Relaxed structures from a DFT study of these cases:
- dicarbonyl(methylcyclopentadienyl)(nitrosyl)molybdenum adsorbed on a full inhibitor layer of bis(dimethylamino)dimethylsilane (bound by SiMe2(NMe2)2 → SiC6H17N2* + ½ H2; 2.0 per nm²) on bare Mo(110)
- the reaction Mo(MeCp)(CO)2(NO) → O* + C8H7MoNO2* (Mo(MeCp)(CO)2(NO) = dicarbonyl(methylcyclopentadienyl)(nitrosyl)molybdenum) at a full inhibitor layer of bis(dimethylamino)dimethylsilane (bound by SiMe2(NMe2)2 → SiC6H17N2* + ½ H2; 2.0 per nm²) on bare Mo(110)
- the reaction [C6H17N2Si]* + Mo(MeCp)(CO)2(NO) → [C6H17N2Si]Mo(MeCp)(CO)(NO)* + CO (Mo(MeCp)(CO)2(NO) = dicarbonyl(methylcyclopentadienyl)(nitrosyl)molybdenum) at a full inhibitor layer of bis(dimethylamino)dimethylsilane (bound by SiMe2(NMe2)2 → SiC6H17N2* + ½ H2; 2.0 per nm²) on bare Mo(110)
- dicarbonyl(methylcyclopentadienyl)(nitrosyl)molybdenum adsorbed on a full inhibitor layer of bis(dimethylamino)dimethylsilane (bound by SiMe2(NMe2)2 → SiC6H17N2* + ½ H2; 2.0 per nm²), less one molecule per cell, on bare Mo(110)
- the reaction Mo(MeCp)(CO)2(NO) → O* + C8H7MoNO2* (Mo(MeCp)(CO)2(NO) = dicarbonyl(methylcyclopentadienyl)(nitrosyl)molybdenum) at a full inhibitor layer of bis(dimethylamino)dimethylsilane (bound by SiMe2(NMe2)2 → SiC6H17N2* + ½ H2; 2.0 per nm²), less one molecule per cell, on bare Mo(110)

They can include metastable forms and reference structures, such as a clean host or a free molecule. Learned potentials proposed many of the starting structures, and made any amorphous part.

A slab (C26H58Mo89N7O3Si3), relaxed in r2SCAN+rVV10 with the first 44 atoms held:
186
Lattice="12.9631 0 0 -6.1003 11.8623 0 0 0 32.5" pbc="T T F"
Mo 6.482 0 6
Mo 9.15 0.539 6
Mo 11.819 1.078 6
Mo 1.525 1.618 6
Mo 4.194 2.157 6
Mo 6.863 2.696 6
Mo 9.532 3.235 6
Mo -0.762 3.774 6
Mo 1.906 4.314 6
Mo 4.575 4.853 6
Mo 7.244 5.392 6
Mo -3.05 5.931 6
Mo -0.381 6.47 6
Mo 2.288 7.01 6
Mo 4.957 7.549 6
Mo 7.625 8.088 6
Mo -2.669 8.627 6
Mo 0 9.166 6
Mo 2.669 9.706 6
Mo 5.338 10.245 6
Mo -4.957 10.784 6
Mo -2.288 11.323 6
Mo 0 0 8.223
Mo 2.669 0.539 8.223
Mo 5.338 1.078 8.223
Mo 8.007 1.618 8.223
Mo 10.676 2.157 8.223
Mo 0.381 2.696 8.223
Mo 3.05 3.235 8.223
Mo 5.719 3.774 8.223
Mo 8.388 4.314 8.223
Mo -1.906 4.853 8.223
Mo 0.763 5.392 8.223
Mo 3.431 5.931 8.223
Mo 6.1 6.47 8.223
Mo 8.769 7.01 8.223
Mo -1.525 7.549 8.223
Mo 1.144 8.088 8.223
Mo 3.813 8.627 8.223
Mo 6.482 9.166 8.223
Mo -3.813 9.706 8.223
Mo -1.144 10.245 8.223
Mo 1.525 10.784 8.223
Mo 4.194 11.323 8.223
Mo 4.199 2.159 10.448
Mo 6.868 2.706 10.449
Mo -0.388 6.454 10.448
Mo 2.666 9.72 10.446
Mo 5.353 10.236 10.434
Mo -4.975 10.79 10.43
Mo 6.481 0.014 10.467
Mo 9.158 0.554 10.477
Mo 11.813 1.075 10.457
Mo 1.543 1.628 10.458
Mo 9.521 3.226 10.479
Mo -0.774 3.769 10.48
Mo 1.918 4.321 10.478
Mo 4.581 4.842 10.456
Mo 7.266 5.407 10.461
Mo -3.04 5.938 10.476
Mo 2.282 7.003 10.455
Mo 4.944 7.54 10.455
Mo 7.63 8.09 10.466
Mo -2.678 8.613 10.478
Mo -0.002 9.157 10.467
Mo -2.286 11.312 10.457
Mo 2.678 0.554 12.544
Mo 5.711 3.797 12.55
Mo 1.127 8.093 12.538
Mo 12.958 0 12.56
Mo 5.355 1.096 12.565
Mo 0.379 2.703 12.558
Mo 8.407 4.339 12.588
Mo -1.919 4.829 12.6
Mo 0.801 5.352 12.628
Mo 6.079 6.46 12.565
Mo 3.799 8.619 12.571
Mo 6.486 9.165 12.566
Mo -3.785 9.709 12.596
Mo -1.166 10.313 12.628
Mo 1.543 10.725 12.623
Mo 4.171 11.32 12.585
Mo 7.99 1.632 12.694
Mo 10.71 2.101 12.74
Mo 3.081 3.212 12.706
Mo 3.395 5.967 12.676
Mo 8.715 7.047 12.737
Mo -1.518 7.527 12.667
C 2.22 5.811 14.644
C -2.788 10.149 14.581
C 3.194 10.817 14.556
H 1.173 5.398 14.717
H -1.687 10.384 14.694
H 2.097 10.555 14.652
H -0.063 0.946 14.803
H 7.544 9.55 14.887
H -2.368 5.635 15.024
H 2.168 6.845 15.006
H 6.45 8.14 14.971
N 10.88 1.5 15.129
H 8.557 3.485 15.117
H 5.543 4.914 15.129
N -1.534 7.567 15.102
N 8.509 7.658 15.148
H 3.667 9.957 15.06
H -3.255 10.996 15.106
H 5.709 11.436 15.09
H 5.945 0.765 15.152
N 7.953 1.461 15.17
H 0.942 3.034 15.204
H 3.976 1.262 15.3
H 1.765 1.473 15.28
H 5.063 2.643 15.287
N 3.034 3.123 15.307
H 0.555 7.686 15.319
C 12.034 0.603 15.393
H -0.646 5.683 15.351
C 7.372 8.583 15.384
Si 9.426 0.529 15.521
Si -2.954 8.571 15.519
H -0.254 9.236 15.455
H -0.928 3.179 15.628
H 6.887 3.228 15.582
C -1.592 6.175 15.575
C 4.143 2.259 15.72
C 1.766 2.49 15.679
C 7.896 2.84 15.7
H 10.314 3.451 15.732
H 7.273 6.051 15.661
C -0.333 8.181 15.714
C 6.827 0.704 15.786
Si 3.201 4.805 15.822
C 11.092 2.724 15.931
H 8.975 5.703 15.865
H 5.035 6.391 15.897
H 0.955 11.505 15.876
C 4.976 5.302 15.981
C 8.222 6.472 15.985
H 12.319 0.616 16.454
H 7.215 8.762 16.458
H -1.783 6.109 16.659
H 6.605 1.096 16.784
H 4.246 2.18 16.805
H 1.612 2.44 16.762
H 8.156 2.884 16.767
H -0.346 8.068 16.808
H 5.445 4.982 16.912
H 0.719 5.945 16.937
H 11.131 2.501 17.005
H 8.145 6.742 17.048
H 2.84 7.185 17.133
H 0.646 4.209 17.306
C 9.5 0.215 17.378
C -2.941 8.847 17.38
N 2.563 5.094 17.573
C 1.082 5.16 17.602
H 4.346 11.598 17.645
H -3.862 9.339 17.701
H -2.125 9.518 17.656
H 2.602 11.396 17.684
C 3.045 6.459 17.933
H 9.407 1.122 17.983
H -2.835 7.929 17.965
H 4.113 6.444 18.134
O 2.667 0.913 18.471
H 0.745 5.385 18.617
N 2.88 2.067 18.693
O 6.23 3.413 18.746
H 2.525 6.803 18.826
C 5.076 3.569 18.854
C -0.209 1.688 19.131
Mo 3.209 3.704 19.33
O -0.251 0.972 20.001
H 1.838 6.226 20.747
H 4.475 6.998 20.752
H 0.533 3.899 20.977
C 2.29 5.274 20.985
H 5.691 5.746 21.03
C 1.595 4.045 21.098
C 3.663 5.074 21.26
C 2.558 3.05 21.437
C 4.722 6.124 21.358
C 3.831 3.676 21.541
H 2.355 2.002 21.596
H 4.755 3.204 21.841
H 4.833 6.465 22.392

A slab (C25H58Mo89N7O2Si3), relaxed in r2SCAN+rVV10 with the first 44 atoms held:
184
Lattice="12.9631 0 0 -6.1003 11.8623 0 0 0 32.5" pbc="T T F"
Mo 6.482 0 6
Mo 9.15 0.539 6
Mo 11.819 1.078 6
Mo 1.525 1.618 6
Mo 4.194 2.157 6
Mo 6.863 2.696 6
Mo 9.532 3.235 6
Mo -0.762 3.774 6
Mo 1.906 4.314 6
Mo 4.575 4.853 6
Mo 7.244 5.392 6
Mo -3.05 5.931 6
Mo -0.381 6.47 6
Mo 2.288 7.01 6
Mo 4.957 7.549 6
Mo 7.625 8.088 6
Mo -2.669 8.627 6
Mo 0 9.166 6
Mo 2.669 9.706 6
Mo 5.338 10.245 6
Mo -4.957 10.784 6
Mo -2.288 11.323 6
Mo 0 0 8.223
Mo 2.669 0.539 8.223
Mo 5.338 1.078 8.223
Mo 8.007 1.618 8.223
Mo 10.676 2.157 8.223
Mo 0.381 2.696 8.223
Mo 3.05 3.235 8.223
Mo 5.719 3.774 8.223
Mo 8.388 4.314 8.223
Mo -1.906 4.853 8.223
Mo 0.763 5.392 8.223
Mo 3.431 5.931 8.223
Mo 6.1 6.47 8.223
Mo 8.769 7.01 8.223
Mo -1.525 7.549 8.223
Mo 1.144 8.088 8.223
Mo 3.813 8.627 8.223
Mo 6.482 9.166 8.223
Mo -3.813 9.706 8.223
Mo -1.144 10.245 8.223
Mo 1.525 10.784 8.223
Mo 4.194 11.323 8.223
Mo 6.866 2.707 10.445
Mo 2.667 9.719 10.449
Mo 5.352 10.236 10.437
Mo -4.975 10.791 10.437
Mo 6.483 0.012 10.461
Mo 9.163 0.55 10.474
Mo 11.811 1.074 10.466
Mo 1.533 1.616 10.452
Mo 4.194 2.157 10.457
Mo 9.525 3.23 10.475
Mo -0.775 3.77 10.477
Mo 1.916 4.319 10.478
Mo 4.59 4.854 10.45
Mo 7.269 5.41 10.463
Mo -3.038 5.941 10.475
Mo -0.389 6.453 10.451
Mo 2.279 6.998 10.459
Mo 4.941 7.538 10.46
Mo 7.628 8.09 10.464
Mo -2.677 8.613 10.475
Mo 0 9.154 10.462
Mo -2.283 11.314 10.458
Mo 5.696 3.806 12.548
Mo 1.134 8.088 12.544
Mo 12.954 0.001 12.562
Mo 2.677 0.555 12.576
Mo 5.347 1.096 12.582
Mo 0.384 2.69 12.572
Mo 3.066 3.204 12.605
Mo 8.411 4.354 12.586
Mo -1.913 4.829 12.6
Mo 0.816 5.332 12.639
Mo 6.075 6.462 12.564
Mo 3.796 8.596 12.561
Mo 6.476 9.167 12.575
Mo -3.787 9.712 12.585
Mo -1.162 10.313 12.618
Mo 1.543 10.727 12.62
Mo 4.152 11.324 12.607
Mo 7.985 1.655 12.652
Mo 10.711 2.121 12.744
Mo 3.398 5.945 12.712
Mo 8.717 7.056 12.739
Mo -1.514 7.531 12.665
C -2.796 10.186 14.563
C 3.112 10.934 14.594
C 2.25 5.694 14.7
H -1.697 10.433 14.675
H 2.029 10.628 14.695
H 1.239 5.205 14.758
H 7.544 9.567 14.885
H -0.113 1.071 15.017
H 5.784 1.419 15.035
N 7.874 1.629 15.029
H 8.544 3.64 15.025
H -2.296 5.659 15.038
H 2.092 6.747 14.968
H 6.462 8.145 14.957
H 5.658 11.538 15.044
N -1.512 7.615 15.084
N 8.526 7.681 15.136
H 3.615 10.104 15.113
H -3.265 11.038 15.081
N 10.8 1.581 15.157
H 5.482 4.921 15.219
H 6.818 3.411 15.313
H 0.578 7.762 15.284
H 0.547 11.763 15.309
H -0.577 5.762 15.38
C 7.38 8.594 15.373
H -0.247 9.306 15.388
Si 9.301 0.667 15.515
C 11.933 0.672 15.468
C 6.653 0.965 15.535
C 7.807 3.013 15.538
Si -2.944 8.605 15.503
H 1.739 1.724 15.566
H -1.008 3.266 15.631
H 0.96 3.297 15.61
H 7.326 6.039 15.63
C -1.539 6.23 15.585
C -0.315 8.258 15.674
H 10.231 3.523 15.804
H 5.032 6.512 15.752
H 9.036 5.749 15.878
H 3.968 1.458 16.043
C 11.024 2.803 15.96
C 4.996 5.456 16.039
C 8.254 6.491 15.973
C 1.664 2.655 16.143
Si 3.216 4.963 16.119
N 2.969 3.273 16.207
H 7.216 8.764 16.448
H 12.087 0.584 16.553
H 6.538 1.124 16.615
H 7.96 3.065 16.627
C 3.957 2.338 16.701
H 4.946 2.788 16.695
H -1.738 6.18 16.668
H 2.675 7.68 16.664
H -0.317 8.17 16.769
H 11.1 2.567 17.031
H 5.549 5.312 16.966
H 0.68 6.171 17.013
H 8.142 6.765 17.032
H 1.263 2.414 17.139
C 9.222 0.446 17.38
C -2.929 8.873 17.365
C 2.975 7.239 17.624
H -2.118 9.55 17.644
H 2.302 11.634 17.64
H 3.737 2.001 17.72
N 2.658 5.792 17.695
H -3.857 9.35 17.69
H 0.909 4.607 17.828
C 1.191 5.659 17.83
H 4.046 7.395 17.757
H 4.041 11.852 17.756
H 9.068 1.378 17.931
H -2.813 7.954 17.946
H 2.441 7.769 18.414
O 6.201 3.636 18.835
H 0.864 6.097 18.777
C 5.145 4.109 19.018
N 2.591 3.379 19.529
O 1.975 2.36 19.588
Mo 3.509 4.906 19.661
H 6.128 7.676 19.836
H 6.86 6.149 20.344
H 3.479 8.03 20.32
C 6.187 6.951 20.65
C 3.597 7.075 20.81
C 4.834 6.425 21.006
C 2.551 6.294 21.368
H 1.506 6.558 21.413
H 6.642 7.456 21.508
C 4.559 5.196 21.694
C 3.155 5.122 21.914
H 5.3 4.489 22.033
H 2.638 4.321 22.421

A slab (C20H41Mo89N5O3Si2), relaxed in r2SCAN+rVV10 with the first 44 atoms held:
160
Lattice="12.9631 0 0 -6.1003 11.8623 0 0 0 25" pbc="T T F"
Mo 6.482 0 6
Mo 9.15 0.539 6
Mo 11.819 1.078 6
Mo 1.525 1.618 6
Mo 4.194 2.157 6
Mo 6.863 2.696 6
Mo 9.532 3.235 6
Mo -0.762 3.774 6
Mo 1.906 4.314 6
Mo 4.575 4.853 6
Mo 7.244 5.392 6
Mo -3.05 5.931 6
Mo -0.381 6.47 6
Mo 2.288 7.01 6
Mo 4.957 7.549 6
Mo 7.625 8.088 6
Mo -2.669 8.627 6
Mo 0 9.166 6
Mo 2.669 9.706 6
Mo 5.338 10.245 6
Mo -4.957 10.784 6
Mo -2.288 11.323 6
Mo 0 0 8.223
Mo 2.669 0.539 8.223
Mo 5.338 1.078 8.223
Mo 8.007 1.618 8.223
Mo 10.676 2.157 8.223
Mo 0.381 2.696 8.223
Mo 3.05 3.235 8.223
Mo 5.719 3.774 8.223
Mo 8.388 4.314 8.223
Mo -1.906 4.853 8.223
Mo 0.763 5.392 8.223
Mo 3.431 5.931 8.223
Mo 6.1 6.47 8.223
Mo 8.769 7.01 8.223
Mo -1.525 7.549 8.223
Mo 1.144 8.088 8.223
Mo 3.813 8.627 8.223
Mo 6.482 9.166 8.223
Mo -3.813 9.706 8.223
Mo -1.144 10.245 8.223
Mo 1.525 10.784 8.223
Mo 4.194 11.323 8.223
Mo 6.48 0.009 10.446
Mo 4.207 2.149 10.433
Mo 6.895 2.685 10.418
Mo 4.6 4.823 10.411
Mo -0.381 6.479 10.443
Mo 2.246 7.033 10.419
Mo 4.963 7.557 10.445
Mo -0.033 9.185 10.437
Mo -4.986 10.786 10.44
Mo 9.173 0.545 10.469
Mo 11.811 1.073 10.466
Mo 1.55 1.628 10.483
Mo 9.535 3.227 10.473
Mo -0.762 3.778 10.493
Mo 1.912 4.318 10.514
Mo 7.274 5.408 10.468
Mo -3.026 5.942 10.471
Mo 7.62 8.084 10.466
Mo -2.681 8.62 10.478
Mo 2.666 9.714 10.468
Mo 5.335 10.226 10.45
Mo -2.306 11.323 10.46
Mo 5.741 3.782 12.529
Mo 3.499 5.993 12.507
Mo 2.683 0.55 12.57
Mo 5.308 1.126 12.552
Mo 7.97 1.671 12.635
Mo 8.46 4.333 12.561
Mo -1.906 4.85 12.586
Mo 1.128 8.092 12.573
Mo 6.442 9.142 12.586
Mo -3.77 9.697 12.608
Mo -1.168 10.307 12.613
Mo 1.492 10.794 12.584
Mo 4.124 11.33 12.632
Mo 6.848 11.811 12.559
Mo 0.319 2.61 12.654
Mo 6.159 6.45 12.653
Mo 8.715 7.063 12.742
Mo -1.481 7.524 12.656
Mo 3.796 8.638 12.666
Mo 10.682 2.086 12.759
Mo 3.112 3.225 12.803
Mo 0.81 5.399 12.787
C 4.364 4.723 14.035
N 1.413 3.705 14.088
C 2.194 6.748 14.067
O 5.665 4.955 14.34
O 2.349 8.065 14.349
C -2.746 10.119 14.586
C 2.972 10.955 14.584
O 0.612 2.776 14.723
H -1.639 10.322 14.691
H 1.874 10.685 14.657
H 6.474 8.221 14.927
H 7.616 9.594 14.933
N 7.781 1.69 15.031
H 8.585 3.646 14.958
Mo 2.631 5.01 15.004
H -2.293 5.561 15.014
H 5.668 1.649 15.082
N -1.519 7.523 15.127
N 8.514 7.661 15.128
H 3.422 10.114 15.128
H -3.188 10.978 15.111
H 5.503 11.461 15.111
H -0.213 0.955 15.219
N 10.705 1.537 15.21
H 6.426 0.064 15.32
H 6.859 3.557 15.324
H -0.567 5.672 15.394
C 7.403 8.613 15.379
Si 9.168 0.671 15.52
C 7.821 3.085 15.511
H 0.54 7.576 15.505
Si -2.933 8.535 15.52
H -0.191 9.166 15.454
C 11.789 0.575 15.57
C 6.515 1.124 15.555
H 7.262 6.038 15.596
C -1.546 6.123 15.584
H 10.255 3.537 15.766
H 8.971 5.703 15.816
C -0.341 8.139 15.786
H -1.011 3.082 15.878
C 8.208 6.461 15.939
C 10.932 2.742 16.049
H 5.414 6.852 16.317
H 4.063 7.976 16.455
H 7.219 8.742 16.455
H 6.439 1.272 16.642
H 8.047 3.144 16.587
H 11.849 0.452 16.661
H -1.765 6.04 16.662
H 4.946 4.185 16.756
H 2.686 2.722 16.942
C 3.946 4.571 16.894
C 4.54 7.106 16.912
H -0.449 8.111 16.879
C 2.758 3.798 17.01
C 3.603 5.95 16.965
H 8.119 6.718 17.004
H 10.797 2.51 17.115
C 1.668 4.696 17.133
C 2.19 6.018 17.097
H 0.627 4.418 17.201
H 1.624 6.932 17.173
C 9.029 0.401 17.378
C -2.962 8.803 17.384
H 2.084 11.6 17.583
H -3.91 9.252 17.692
H -2.173 9.496 17.683
H 3.82 11.768 17.769
H 4.879 7.385 17.915
H 8.879 1.316 17.955
H -2.834 7.883 17.961

A slab (C20H41Mo89N5O3Si2), relaxed in r2SCAN+rVV10 with the first 44 atoms held:
160
Lattice="12.9631 0 0 -6.1003 11.8623 0 0 0 25" pbc="T T F"
Mo 6.482 0 6
Mo 9.15 0.539 6
Mo 11.819 1.078 6
Mo 1.525 1.618 6
Mo 4.194 2.157 6
Mo 6.863 2.696 6
Mo 9.532 3.235 6
Mo -0.762 3.774 6
Mo 1.906 4.314 6
Mo 4.575 4.853 6
Mo 7.244 5.392 6
Mo -3.05 5.931 6
Mo -0.381 6.47 6
Mo 2.288 7.01 6
Mo 4.957 7.549 6
Mo 7.625 8.088 6
Mo -2.669 8.627 6
Mo 0 9.166 6
Mo 2.669 9.706 6
Mo 5.338 10.245 6
Mo -4.957 10.784 6
Mo -2.288 11.323 6
Mo 0 0 8.223
Mo 2.669 0.539 8.223
Mo 5.338 1.078 8.223
Mo 8.007 1.618 8.223
Mo 10.676 2.157 8.223
Mo 0.381 2.696 8.223
Mo 3.05 3.235 8.223
Mo 5.719 3.774 8.223
Mo 8.388 4.314 8.223
Mo -1.906 4.853 8.223
Mo 0.763 5.392 8.223
Mo 3.431 5.931 8.223
Mo 6.1 6.47 8.223
Mo 8.769 7.01 8.223
Mo -1.525 7.549 8.223
Mo 1.144 8.088 8.223
Mo 3.813 8.627 8.223
Mo 6.482 9.166 8.223
Mo -3.813 9.706 8.223
Mo -1.144 10.245 8.223
Mo 1.525 10.784 8.223
Mo 4.194 11.323 8.223
Mo 6.489 0.015 10.448
Mo 4.209 2.145 10.434
Mo 6.89 2.694 10.418
Mo 9.524 3.216 10.443
Mo 4.593 4.827 10.419
Mo 2.252 7.032 10.422
Mo -0.026 9.194 10.437
Mo 5.341 10.219 10.445
Mo 9.173 0.545 10.466
Mo 11.806 1.058 10.453
Mo 1.547 1.631 10.495
Mo -0.746 3.774 10.507
Mo 1.928 4.324 10.489
Mo 7.267 5.406 10.47
Mo -3.033 5.945 10.487
Mo -0.387 6.492 10.464
Mo 4.963 7.552 10.454
Mo 7.621 8.075 10.461
Mo -2.669 8.633 10.468
Mo 2.675 9.719 10.468
Mo -4.972 10.787 10.453
Mo -2.298 11.33 10.457
Mo 5.703 3.79 12.529
Mo 3.474 6.007 12.522
Mo 2.723 0.535 12.609
Mo 5.323 1.148 12.558
Mo 7.97 1.685 12.624
Mo 0.332 2.6 12.638
Mo 8.449 4.333 12.573
Mo -1.968 4.779 12.59
Mo 1.188 8.149 12.572
Mo 6.433 9.136 12.591
Mo -3.788 9.679 12.577
Mo -1.135 10.308 12.589
Mo 1.506 10.822 12.613
Mo 4.124 11.328 12.643
Mo 6.841 11.817 12.555
Mo 10.721 2.107 12.737
Mo 6.163 6.462 12.675
Mo 8.709 7.091 12.722
Mo -1.439 7.532 12.711
Mo 3.814 8.662 12.68
Mo 3.051 3.223 12.782
Mo 0.791 5.421 12.832
O -0.921 5.897 13.847
N 1.35 3.734 13.938
C 4.305 4.706 14.045
C 2.177 6.746 14.1
O 5.607 4.935 14.351
O 2.329 8.057 14.396
C -2.825 10.431 14.464
H -1.718 10.644 14.571
C 3.015 11.088 14.636
H 1.909 10.88 14.723
H 8.776 3.778 14.837
H 6.509 8.199 14.949
H -3.262 11.351 14.906
N 7.898 1.859 15.024
Mo 2.546 4.96 14.971
H 7.475 9.696 15.03
H -0.095 1.071 15.104
N 10.835 1.669 15.125
H 5.791 1.877 15.142
H 5.616 11.58 15.105
N 8.598 7.884 15.169
H 3.444 10.246 15.194
H 7.041 3.768 15.259
H 6.513 0.284 15.414
C 7.997 3.273 15.43
C 7.374 8.68 15.437
C 11.912 0.716 15.513
Si 9.283 0.838 15.512
H 10.536 3.748 15.508
C 6.635 1.349 15.61
H -0.765 3.2 15.572
H 9.16 5.885 15.57
N -1.465 8.129 15.601
Si -2.999 8.979 15.622
H -0.331 9.937 15.56
H 7.441 6.206 15.653
H 0.606 8.475 15.741
C 11.171 2.93 15.832
C 8.425 6.612 15.9
H -2.062 6.131 15.983
C -0.328 8.957 16.035
H -0.364 6.451 16.16
C -1.354 6.868 16.339
H 4.153 7.798 16.332
H 5.448 6.602 16.399
H 8.265 3.381 16.493
H 7.16 8.746 16.512
H 12.003 0.653 16.606
H 6.602 1.532 16.693
H 4.78 4.007 16.775
H 11.095 2.805 16.922
C 3.802 4.449 16.898
C 4.541 6.945 16.893
H 2.446 2.673 16.955
C 2.571 3.745 16.998
C 3.537 5.845 16.952
H 8.488 6.747 16.991
C 1.531 4.706 17.102
C 2.129 5.995 17.06
H 1.612 6.941 17.105
H -0.331 9.093 17.128
H 0.475 4.495 17.172
C 9.212 0.661 17.384
H -1.487 7.022 17.422
C -3.339 9.563 17.378
H -4.163 10.279 17.417
H 8.34 0.066 17.663
H 10.09 0.132 17.762
H -2.453 10.075 17.762
H 9.148 1.614 17.916
H 4.806 7.288 17.899
H -3.572 8.749 18.07

A slab (C20H41Mo89N5O3Si2), relaxed in r2SCAN+rVV10 with the first 44 atoms held:
160
Lattice="12.9631 0 0 -6.1003 11.8623 0 0 0 25" pbc="T T F"
Mo 6.482 0 6
Mo 9.15 0.539 6
Mo 11.819 1.078 6
Mo 1.525 1.618 6
Mo 4.194 2.157 6
Mo 6.863 2.696 6
Mo 9.532 3.235 6
Mo -0.762 3.774 6
Mo 1.906 4.314 6
Mo 4.575 4.853 6
Mo 7.244 5.392 6
Mo -3.05 5.931 6
Mo -0.381 6.47 6
Mo 2.288 7.01 6
Mo 4.957 7.549 6
Mo 7.625 8.088 6
Mo -2.669 8.627 6
Mo 0 9.166 6
Mo 2.669 9.706 6
Mo 5.338 10.245 6
Mo -4.957 10.784 6
Mo -2.288 11.323 6
Mo 0 0 8.223
Mo 2.669 0.539 8.223
Mo 5.338 1.078 8.223
Mo 8.007 1.618 8.223
Mo 10.676 2.157 8.223
Mo 0.381 2.696 8.223
Mo 3.05 3.235 8.223
Mo 5.719 3.774 8.223
Mo 8.388 4.314 8.223
Mo -1.906 4.853 8.223
Mo 0.763 5.392 8.223
Mo 3.431 5.931 8.223
Mo 6.1 6.47 8.223
Mo 8.769 7.01 8.223
Mo -1.525 7.549 8.223
Mo 1.144 8.088 8.223
Mo 3.813 8.627 8.223
Mo 6.482 9.166 8.223
Mo -3.813 9.706 8.223
Mo -1.144 10.245 8.223
Mo 1.525 10.784 8.223
Mo 4.194 11.323 8.223
Mo 4.234 2.129 10.424
Mo 6.863 2.676 10.436
Mo 1.885 4.335 10.41
Mo -0.407 6.484 10.431
Mo -0.008 9.155 10.442
Mo 5.373 10.253 10.421
Mo -4.954 10.807 10.446
Mo 0.41 11.84 10.439
Mo 9.166 0.545 10.473
Mo 11.824 1.084 10.467
Mo 1.52 1.609 10.452
Mo 9.503 3.224 10.469
Mo -0.795 3.756 10.463
Mo 4.557 4.829 10.488
Mo 7.231 5.387 10.499
Mo -3.053 5.94 10.471
Mo 2.265 7.019 10.458
Mo 4.935 7.525 10.496
Mo 7.638 8.104 10.455
Mo -2.688 8.618 10.471
Mo 2.678 9.704 10.466
Mo -2.288 11.314 10.47
Mo 2.974 3.185 12.52
Mo 0.709 5.316 12.523
Mo 0.045 0.02 12.582
Mo 5.341 1.06 12.571
Mo 8.376 4.311 12.58
Mo -1.999 4.828 12.571
Mo 6.168 6.548 12.645
Mo -1.474 7.498 12.635
Mo 1.182 8.011 12.632
Mo 3.88 8.679 12.583
Mo 6.505 9.208 12.566
Mo -3.725 9.704 12.629
Mo -1.1 10.215 12.603
Mo 1.527 10.743 12.597
Mo 4.148 11.33 12.608
Mo 2.681 0.51 12.677
Mo 7.958 1.653 12.662
Mo 10.726 2.1 12.741
Mo 0.318 2.7 12.667
Mo 5.667 3.788 12.768
Mo 3.374 5.932 12.827
Mo 8.709 7.065 12.76
N 5.113 5.446 13.941
O 2.765 7.621 13.878
C 4.293 2.446 14.077
C 2.148 4.45 14.054
O 4.133 1.127 14.351
O 0.849 4.226 14.377
C -2.622 10.019 14.617
C 3.11 10.886 14.581
H -1.513 10.226 14.702
H 2.003 10.673 14.675
H -2.335 5.477 14.901
H 5.735 11.415 14.941
H 0 0.936 14.962
H 8.748 3.572 15.049
Mo 3.923 4.216 14.971
N -1.427 7.381 15.049
H 7.736 9.571 15.001
N 10.915 1.474 15.136
N 7.984 1.609 15.138
H 6.572 8.226 15.087
H 3.547 10.019 15.097
H 0.674 7.309 15.233
N 8.6 7.617 15.154
H -3.045 10.873 15.162
H -0.596 5.464 15.281
C 12.033 0.532 15.397
H 7.026 3.449 15.433
H -0.001 8.935 15.394
H 0.556 11.821 15.435
Si 9.399 0.596 15.526
H 5.923 1.546 15.521
C -1.539 5.975 15.475
Si -2.798 8.428 15.523
C 7.531 8.602 15.473
C 8.007 3.001 15.616
H -0.793 3.091 15.611
H 7.249 6.083 15.614
C -0.163 7.886 15.643
H 8.937 5.601 15.746
C 6.806 0.979 15.787
H 10.459 3.437 15.808
C 11.217 2.676 15.944
C 8.242 6.41 15.934
H 1.135 2.442 16.369
H 12.2 0.398 16.475
H 2.488 1.315 16.484
H -1.772 5.886 16.549
H 7.435 8.742 16.559
H 8.228 3.069 16.695
H 1.629 5.105 16.717
H -0.165 7.76 16.735
H 3.883 6.567 16.849
H 6.917 0.984 16.88
C 2.022 2.188 16.948
C 2.627 4.72 16.868
C 3.817 5.494 16.949
H 11.293 2.425 17.012
C 2.965 3.343 16.978
H 8.22 6.629 17.012
C 4.377 3.274 17.108
C 4.904 4.594 17.101
H 4.944 2.362 17.209
H 5.947 4.863 17.178
C 9.431 0.323 17.391
C -2.729 8.632 17.393
H -1.868 9.245 17.668
H 2.553 11.478 17.685
H 4.285 11.754 17.7
H -3.617 9.152 17.76
H -2.652 7.687 17.937
H 9.284 1.239 17.97
H 1.702 1.912 17.959
